Relaxed surfaces of CsS4V14 (P4/mmm)

Miller indices refer to the conventional cell with roughly a = 4.3 Å, c = 16.1 Å. A slab's termination, or an adsorbate's site, needn't be the most stable one. Unless it was free, the lattice is the bulk crystal's, which may come from another functional.

A (001) slab (2 Cs, 8 S and 28 V atoms), relaxed in PBEsol:
38
Lattice="6.0617 0 0 0 6.0617 0 0 0 32.543" pbc="T T F"
Cs 0 0 8.371
S 1.513 1.513 10.909
S 4.549 1.513 10.909
S 1.513 4.549 10.909
S 4.549 4.549 10.909
V 3.031 0 11.915
V 0 3.031 11.915
V 3.031 3.031 11.9
V 0 0 11.969
V 1.518 1.518 13.41
V 4.543 1.518 13.41
V 1.518 4.543 13.41
V 4.543 4.543 13.41
V 0 0 14.819
V 3.031 0 14.81
V 0 3.031 14.81
V 3.031 3.031 14.802
V 1.515 1.515 16.271
V 4.546 1.515 16.271
V 1.515 4.546 16.271
V 4.546 4.546 16.271
V 0 0 17.741
V 3.031 0 17.733
V 0 3.031 17.733
V 3.031 3.031 17.724
V 1.513 1.513 19.133
V 4.549 1.513 19.133
V 1.513 4.549 19.133
V 4.549 4.549 19.133
V 0 0 20.643
V 3.031 0 20.628
V 0 3.031 20.628
V 3.031 3.031 20.574
S 1.518 1.518 21.634
S 4.544 1.518 21.634
S 1.518 4.544 21.634
S 4.544 4.544 21.634
Cs 3.031 3.031 24.172

A (100) slab (3 Cs, 12 S and 42 V atoms), relaxed in PBEsol with the first 19 atoms held:
57
Lattice="4.2863 0 0 0 16.163 0 0 0 27.0956" pbc="T T F"
Cs 0 0 12.476
S 2.143 2.72 12.476
V 0 3.753 12.476
V 2.143 5.22 12.476
V 0 6.617 12.476
V 2.143 8.081 12.476
V 0 9.546 12.476
V 2.143 10.943 12.476
V 0 12.41 12.476
S 2.143 13.443 12.476
S 0 2.72 14.619
V 2.143 3.726 14.619
V 0 5.22 14.619
V 2.143 6.618 14.619
V 0 8.081 14.619
V 2.143 9.545 14.619
V 0 10.943 14.619
V 2.143 12.437 14.619
S 0 13.443 14.619
S 2.143 3.067 7.735
S 2.143 13.096 7.735
Cs 0 0 7.86
V 0 3.88 8.341
V 2.143 5.328 8.349
V 2.143 10.835 8.349
V 0 12.283 8.341
V 0 6.624 8.466
V 2.143 8.081 8.474
V 0 9.539 8.466
V 2.143 3.627 10.249
V 2.143 12.536 10.249
S 0 2.62 10.286
S 0 13.543 10.286
V 0 5.166 10.37
V 2.143 6.611 10.442
V 0 8.081 10.429
V 2.143 9.552 10.442
V 0 10.997 10.37
V 0 6.62 16.638
V 0 9.543 16.638
V 2.143 5.176 16.721
V 2.143 8.081 16.656
V 2.143 10.987 16.721
S 2.143 2.633 16.822
V 0 3.671 16.829
V 0 12.492 16.829
S 2.143 13.53 16.822
Cs 0 0 18.059
V 2.143 6.643 18.635
V 0 8.081 18.638
V 2.143 9.52 18.635
V 0 5.375 18.744
V 0 10.788 18.744
V 2.143 3.89 18.759
V 2.143 12.273 18.759
S 0 3.158 19.379
S 0 13.005 19.379

A (111) slab (4 Cs, 16 S and 56 V atoms), relaxed in PBEsol with the first 27 atoms held:
76
Lattice="6.0617 0 0 3.0308 16.4447 0 0 0 28.1364" pbc="T T F"
V 4.546 9.918 12.224
V 7.577 9.918 12.224
V 3.031 2.545 12.383
V 6.062 2.572 12.388
S 4.546 12.375 12.685
S 7.577 12.375 12.685
V 3.031 5.387 12.916
V 6.062 5.387 12.916
V 3.031 8.265 13.456
V 6.062 8.265 13.456
S 1.515 1.277 13.687
S 4.546 1.277 13.687
V 3.031 11.107 13.989
V 6.062 11.08 13.984
V 1.515 3.734 14.148
V 4.546 3.734 14.148
V 1.515 6.547 14.675
V 4.546 6.547 14.675
Cs 6.062 14.769 14.675
V 4.546 9.359 15.203
V 7.577 9.359 15.203
V 3.031 2.013 15.367
V 6.062 1.987 15.362
S 4.546 11.816 15.663
S 7.577 11.816 15.663
V 3.031 4.828 15.895
V 6.062 4.829 15.895
V 1.513 4.998 8.404
V 4.548 4.998 8.404
Cs 6.062 15.6 8.469
V 1.512 7.501 8.879
V 4.549 7.501 8.879
V 3.031 3.317 9.405
V 6.062 3.308 9.399
S 4.54 12.675 9.415
S 7.583 12.675 9.415
V 4.538 10.293 9.501
V 7.585 10.293 9.501
V 3.031 5.978 10.078
V 6.062 5.975 10.079
S 1.517 1.903 10.543
S 4.545 1.903 10.543
V 3.031 8.779 10.557
V 6.062 8.786 10.555
V 3.031 11.688 10.877
V 6.062 11.721 10.888
V 1.516 4.285 11.183
V 4.546 4.285 11.183
Cs 3.031 15.318 11.547
V 1.515 7.149 11.756
V 4.546 7.149 11.756
V 3.031 7.671 16.321
V 6.062 7.674 16.322
S 1.515 0.737 16.83
S 4.547 0.737 16.83
V 3.031 10.55 16.99
V 6.062 10.58 17.001
V 1.514 3.258 17.132
V 4.548 3.258 17.132
V 1.514 6.041 17.568
V 4.547 6.041 17.568
V 4.547 8.717 18.003
V 7.577 8.717 18.003
Cs 3.031 14.078 18.2
V 3.031 1.779 18.274
V 6.062 1.786 18.276
V 3.031 4.594 18.837
V 6.062 4.601 18.84
S 4.546 10.991 18.859
S 7.578 10.991 18.859
V 3.031 7.192 19.363
V 6.062 7.202 19.364
S 1.515 2.97 19.632
S 4.547 2.97 19.632
V 3.031 9.35 19.73
V 6.062 9.354 19.735

A (101) slab (3 Cs, 12 S and 42 V atoms), relaxed in PBEsol with the first 25 atoms held:
57
Lattice="4.2863 0 0 0 16.7217 0 0 0 29.4863" pbc="T T F"
S 2.143 1.53 12.333
V 0 10.028 12.369
V 0 2.529 12.598
V 2.143 11.472 12.752
V 2.143 3.947 12.974
S 0 12.445 13.01
V 0 5.297 13.332
V 2.143 6.713 13.707
V 0 8.128 14.083
S 0 0.981 14.405
V 2.143 9.479 14.441
V 2.143 1.954 14.663
V 0 10.897 14.817
V 0 3.397 15.045
S 2.143 11.895 15.082
V 2.143 4.749 15.404
V 0 6.163 15.779
Cs 0 14.524 15.779
V 2.143 7.578 16.154
S 2.143 0.432 16.476
V 0 8.93 16.512
V 0 1.43 16.741
V 2.143 10.373 16.895
V 2.143 2.848 17.117
S 0 11.346 17.153
S 2.143 3.196 7.823
V 0 3.701 8.595
V 2.143 5.153 9.008
V 0 6.342 9.425
V 2.143 7.73 9.792
V 0 9.11 10.14
S 0 2.055 10.189
V 2.143 3.011 10.439
V 2.143 10.37 10.366
S 2.143 12.695 10.428
V 0 11.765 10.779
V 0 4.451 10.91
Cs 0 15.542 11.162
V 2.143 5.82 11.376
V 0 7.232 11.717
V 2.143 8.619 12.106
V 0 4.251 17.387
V 2.143 5.649 17.776
V 0 7.063 18.123
V 2.143 8.44 18.56
V 2.143 1.052 18.708
V 0 9.857 19.045
S 0 0.144 19.072
V 0 2.475 19.117
V 2.143 3.757 19.345
S 2.143 10.905 19.281
V 0 5.145 19.694
V 2.143 6.554 20.056
Cs 0 13.324 20.336
V 0 7.769 20.486
V 2.143 9.204 20.849
S 0 9.805 21.604

A (201) slab (5 Cs, 20 S and 70 V atoms), relaxed in PBEsol with the first 32 atoms held:
95
Lattice="4.2863 0 0 0 32.6089 0 0 0 26.6452" pbc="T T F"
V 2.143 9.181 11.569
V 0 25.486 11.569
V 0 10.567 11.753
V 2.143 26.871 11.753
V 2.143 12.047 11.949
V 0 28.325 11.946
S 0 13.045 12.082
S 2.143 29.349 12.082
Cs 0 32.046 12.439
S 2.143 2.133 12.797
S 0 18.437 12.797
V 0 3.157 12.932
V 2.143 19.435 12.929
V 2.143 4.611 13.125
V 0 20.915 13.125
V 0 5.996 13.309
V 2.143 22.301 13.309
V 2.143 7.448 13.501
V 0 23.752 13.501
V 0 8.899 13.694
V 2.143 25.203 13.694
V 2.143 10.285 13.878
V 0 26.589 13.878
V 0 11.739 14.07
V 2.143 28.07 14.074
S 2.143 12.763 14.206
S 0 29.068 14.206
Cs 0 15.459 14.564
S 0 1.851 14.921
S 2.143 18.156 14.921
V 2.143 2.849 15.053
V 0 19.18 15.057
Cs 0 0.229 8.069
S 2.143 3.071 8.165
S 0 19.461 8.185
V 0 3.848 8.86
V 2.143 20.15 8.859
V 2.143 5.261 9.037
V 0 21.618 9.043
V 0 6.534 9.297
V 2.143 22.876 9.289
V 2.143 7.964 9.422
V 0 24.312 9.409
S 2.143 13.005 9.489
S 0 29.36 9.477
V 0 9.375 9.627
Cs 0 16.002 9.556
V 2.143 25.718 9.623
V 2.143 10.681 9.695
V 0 27.035 9.698
V 0 12.113 9.947
V 2.143 28.483 9.939
S 0 2.331 10.636
S 2.143 18.649 10.624
V 2.143 3.332 10.709
V 0 19.685 10.74
V 0 4.846 11.033
V 2.143 21.167 11.031
V 2.143 6.268 11.27
V 0 22.592 11.278
V 0 7.71 11.44
V 2.143 24.029 11.441
V 0 4.334 15.212
V 2.143 20.658 15.212
V 2.143 5.763 15.334
V 0 22.095 15.329
V 0 7.187 15.529
V 2.143 23.529 15.533
V 2.143 8.623 15.701
V 0 24.967 15.714
V 0 10.039 15.982
V 2.143 26.388 15.97
V 2.143 11.529 16.269
V 0 27.87 16.279
S 0 12.508 16.389
S 2.143 28.917 16.376
V 0 2.81 17.04
V 2.143 19.136 17.031
V 2.143 4.243 17.262
V 0 5.519 17.336
V 0 20.623 17.267
V 2.143 21.884 17.341
S 2.143 1.926 17.513
V 2.143 6.916 17.546
S 0 18.329 17.495
Cs 0 31.546 17.51
V 0 23.293 17.551
V 0 8.332 17.707
V 2.143 24.71 17.705
V 2.143 9.562 17.958
V 0 25.966 17.966
V 0 11.067 18.179
V 2.143 27.44 18.151
S 0 28.114 18.837
S 2.143 11.656 18.878

A (201) slab (5 Cs, 20 S and 70 V atoms), relaxed in PBEsol with the first 39 atoms held:
95
Lattice="4.2863 0 0 0 32.6089 0 0 0 28.4122" pbc="T T F"
Cs 0 32.046 12.082
S 2.143 2.133 12.439
S 0 18.437 12.439
V 0 3.157 12.575
V 2.143 19.435 12.571
V 2.143 4.611 12.768
V 0 20.915 12.768
V 0 5.996 12.951
V 2.143 22.301 12.951
V 2.143 7.448 13.144
V 0 23.752 13.144
V 0 8.899 13.336
V 2.143 25.203 13.336
V 2.143 10.285 13.52
V 0 26.589 13.52
V 0 11.739 13.713
V 2.143 28.07 13.716
S 2.143 12.763 13.849
S 0 29.068 13.849
Cs 0 15.459 14.206
S 0 1.851 14.564
S 2.143 18.156 14.564
V 2.143 2.849 14.696
V 0 19.18 14.699
V 0 4.329 14.892
V 2.143 20.634 14.892
V 2.143 5.715 15.076
V 0 22.019 15.076
V 0 7.166 15.268
V 2.143 23.471 15.268
V 2.143 8.617 15.461
V 0 24.922 15.461
V 0 10.003 15.645
V 2.143 26.308 15.645
V 2.143 11.484 15.841
V 0 27.762 15.837
S 0 12.481 15.973
S 2.143 28.786 15.973
Cs 0 31.482 16.331
S 2.143 3.303 7.779
V 0 3.896 8.481
V 2.143 5.398 8.699
V 0 6.63 8.978
S 2.143 13.109 9.105
V 2.143 8.064 9.177
V 0 9.499 9.363
V 2.143 10.792 9.423
V 0 12.229 9.604
Cs 0 16.112 9.631
S 2.143 19.103 9.96
S 0 2.423 10.25
V 2.143 3.398 10.39
V 0 19.871 10.617
V 0 4.892 10.667
V 2.143 21.303 10.738
V 2.143 6.311 10.959
V 0 22.583 10.991
V 0 7.769 11.123
V 2.143 24.002 11.173
V 2.143 9.214 11.326
S 2.143 29.049 11.3
V 0 10.656 11.444
V 0 25.428 11.368
V 2.143 12.198 11.521
V 2.143 26.723 11.458
S 0 13.196 11.705
V 0 28.145 11.718
S 2.143 1.556 16.748
V 2.143 19.016 16.703
V 0 2.573 16.875
V 0 20.451 16.947
V 2.143 4.062 16.986
V 2.143 21.761 17.038
V 0 5.5 17.085
S 0 18.129 17.155
V 0 23.179 17.24
V 2.143 6.943 17.301
V 2.143 24.613 17.422
V 0 8.391 17.477
V 2.143 9.811 17.735
V 0 25.87 17.679
V 2.143 27.352 17.79
V 0 11.28 18.053
S 2.143 12.353 18.138
S 0 28.053 18.423
V 2.143 2.541 18.836
Cs 0 14.886 18.925
V 0 4.022 19.034
V 2.143 5.292 19.087
S 0 1.738 19.324
V 0 6.721 19.269
V 2.143 8.149 19.455
V 0 9.41 19.732
V 2.143 10.88 19.917
S 0 11.565 20.597

A (111) slab (4 Cs, 16 S and 56 V atoms), relaxed in PBEsol:
76
Lattice="6.0617 0 0 3.0308 16.4447 0 0 0 27.7561" pbc="T T F"
S 1.513 2.251 8.122
S 4.549 2.251 8.122
V 3.031 8.75 8.432
V 6.062 8.748 8.429
Cs 3.031 15.599 8.461
V 3.031 10.938 8.792
V 6.062 10.94 8.794
V 1.518 4.356 9.17
V 4.544 4.356 9.17
V 1.518 7.122 9.565
V 4.543 7.122 9.565
V 3.031 2.525 9.848
V 6.062 2.562 9.86
S 4.545 12.193 10.121
S 7.578 12.193 10.121
V 4.545 9.733 10.188
V 7.578 9.733 10.188
V 3.031 5.376 10.734
V 6.062 5.385 10.736
S 1.513 1.21 11.205
S 4.549 1.21 11.205
V 3.031 8.195 11.348
V 6.062 8.193 11.348
V 1.515 3.622 11.84
V 4.546 3.622 11.84
V 6.062 11.124 11.79
V 3.031 11.163 11.785
Cs 6.062 14.72 12.132
V 1.515 6.516 12.462
V 4.547 6.516 12.462
V 3.031 1.898 12.889
V 6.062 1.864 12.894
V 4.545 9.436 13.029
V 7.578 9.436 13.029
S 4.546 11.901 13.422
S 7.578 11.901 13.422
V 3.031 4.777 13.584
V 6.062 4.777 13.583
V 3.031 7.758 14.172
V 6.062 7.758 14.173
S 1.516 0.634 14.335
S 4.546 0.634 14.335
V 1.516 3.098 14.727
V 4.545 3.098 14.727
V 3.031 10.637 14.867
V 6.062 10.671 14.862
V 1.515 6.018 15.294
V 4.547 6.018 15.294
Cs 3.031 14.26 15.624
V 4.546 8.912 15.916
V 7.577 8.912 15.916
V 3.031 1.372 15.971
V 6.062 1.41 15.966
V 3.031 4.34 16.408
V 6.062 4.341 16.408
S 4.549 11.325 16.551
S 7.575 11.325 16.551
V 6.062 7.15 17.02
V 3.031 7.158 17.022
S 1.517 0.342 17.635
S 4.545 0.342 17.635
V 1.516 2.802 17.569
V 4.545 2.802 17.569
V 3.031 10.009 17.908
V 6.062 9.972 17.896
V 1.518 5.413 18.191
V 4.543 5.413 18.191
V 1.518 8.178 18.586
V 4.544 8.178 18.586
V 3.031 1.596 18.964
V 6.062 1.594 18.962
V 3.031 3.785 19.324
V 6.062 3.786 19.327
Cs 6.062 13.38 19.295
S 4.549 10.283 19.634
S 7.575 10.283 19.634

A (112) slab (4 Cs, 16 S and 56 V atoms), relaxed in PBEsol with the first 32 atoms held:
76
Lattice="6.0617 0 0 0 17.2623 0 0 0 29.7245" pbc="T T F"
V 0 1.385 12.81
V 3.031 1.36 12.8
V 1.515 5.97 12.911
V 4.546 5.97 12.911
V 0 10.58 13.021
V 3.031 10.555 13.012
V 0 4.067 13.815
V 3.031 4.068 13.815
V 1.515 8.65 13.915
V 4.546 8.65 13.915
S 1.515 17.148 13.866
S 4.546 17.148 13.866
Cs 3.031 14.069 14.329
V 1.515 2.227 14.743
V 4.546 2.227 14.743
V 0 6.809 14.844
V 3.031 6.809 14.843
S 1.515 10.991 14.793
S 4.546 10.991 14.793
V 0 0.296 15.638
V 3.031 0.321 15.647
V 1.515 4.906 15.748
V 4.546 4.906 15.748
V 0 9.491 15.849
V 3.031 9.516 15.859
V 0 3.003 16.653
V 3.031 3.003 16.653
S 1.515 16.084 16.704
S 4.546 16.084 16.704
V 1.515 7.586 16.753
V 4.546 7.586 16.753
Cs 0 13.005 17.167
Cs 3.031 17.125 7.765
S 1.541 2.692 8.152
S 4.52 2.692 8.152
V 1.278 4.652 9.355
V 4.784 4.652 9.355
V 0 2.555 9.893
V 3.031 2.575 9.967
V 1.51 7.097 10.206
V 4.552 7.097 10.206
S 1.525 0.995 10.953
S 4.536 0.995 10.953
V 3.031 5.152 11.057
V 1.784 9.493 11.131
V 4.278 9.493 11.131
V 0 5.21 11.191
Cs 0 14.986 11.537
S 1.508 11.747 11.674
S 4.554 11.747 11.674
V 1.515 3.299 11.922
V 4.547 3.299 11.922
V 0 7.904 12.04
V 3.031 7.753 12.12
V 1.515 1.196 17.496
V 4.547 1.196 17.496
V 0 5.685 17.564
V 3.031 5.688 17.55
S 1.514 9.883 17.712
S 4.548 9.883 17.712
V 1.516 3.755 18.531
V 4.546 3.755 18.531
V 0 16.922 18.472
V 3.031 16.916 18.467
V 0 8.404 18.755
V 3.031 8.403 18.758
V 0 1.769 19.374
V 3.031 1.771 19.376
V 1.515 6.338 19.38
V 4.546 6.338 19.38
V 0 4.505 20.33
V 3.031 4.508 20.335
S 1.515 8.414 20.652
S 4.547 8.414 20.652
V 0 6.658 21.169
V 3.031 6.659 21.169

A (110) slab (4 Cs, 16 S and 56 V atoms), relaxed in PBEsol with the first 38 atoms held:
76
Lattice="6.0617 0 0 0 16.163 0 0 0 26.988" pbc="T T F"
S 1.515 2.72 11.221
S 4.546 2.72 11.221
V 1.515 5.22 11.221
V 4.546 5.22 11.221
V 1.515 8.081 11.221
V 4.546 8.081 11.221
V 1.515 10.943 11.221
V 4.546 10.943 11.221
S 1.515 13.443 11.221
S 4.546 13.443 11.221
Cs 0 0 12.736
V 3.031 3.726 12.736
V 0 3.753 12.736
V 0 6.617 12.736
V 3.031 6.618 12.736
V 0 9.546 12.736
V 3.031 9.545 12.736
V 0 12.41 12.736
V 3.031 12.437 12.736
S 1.515 2.72 14.252
S 4.546 2.72 14.252
V 1.515 5.22 14.252
V 4.546 5.22 14.252
V 1.515 8.081 14.252
V 4.546 8.081 14.252
V 1.515 10.943 14.252
V 4.546 10.943 14.252
S 1.515 13.443 14.252
S 4.546 13.443 14.252
Cs 3.031 0 15.767
V 0 3.726 15.767
V 3.031 3.753 15.767
V 0 6.618 15.767
V 3.031 6.617 15.767
V 0 9.545 15.767
V 3.031 9.546 15.767
V 0 12.437 15.767
V 3.031 12.41 15.767
Cs 3.031 0 7.676
S 1.512 3.07 7.949
S 4.549 3.07 7.949
S 1.512 13.093 7.949
S 4.549 13.093 7.949
V 1.509 8.081 8.364
V 4.553 8.081 8.364
V 1.517 5.342 8.464
V 4.545 5.342 8.464
V 1.517 10.821 8.464
V 4.545 10.821 8.464
V 0 3.695 9.592
V 3.031 3.706 9.591
V 0 12.468 9.592
V 3.031 12.457 9.591
V 0 6.647 9.794
V 3.031 6.65 9.794
V 0 9.516 9.794
V 3.031 9.513 9.794
V 1.514 5.325 17.187
V 4.547 5.325 17.187
V 1.514 10.838 17.187
V 4.547 10.838 17.187
V 1.514 8.081 17.284
V 4.547 8.081 17.284
S 1.521 2.902 17.531
S 4.541 2.902 17.531
S 1.521 13.261 17.531
S 4.541 13.261 17.531
V 0 4.326 18.722
V 3.031 4.327 18.722
V 0 6.624 18.721
V 3.031 6.63 18.726
V 0 9.539 18.721
V 3.031 9.533 18.726
V 0 11.837 18.722
V 3.031 11.836 18.722
Cs 0 0 18.864
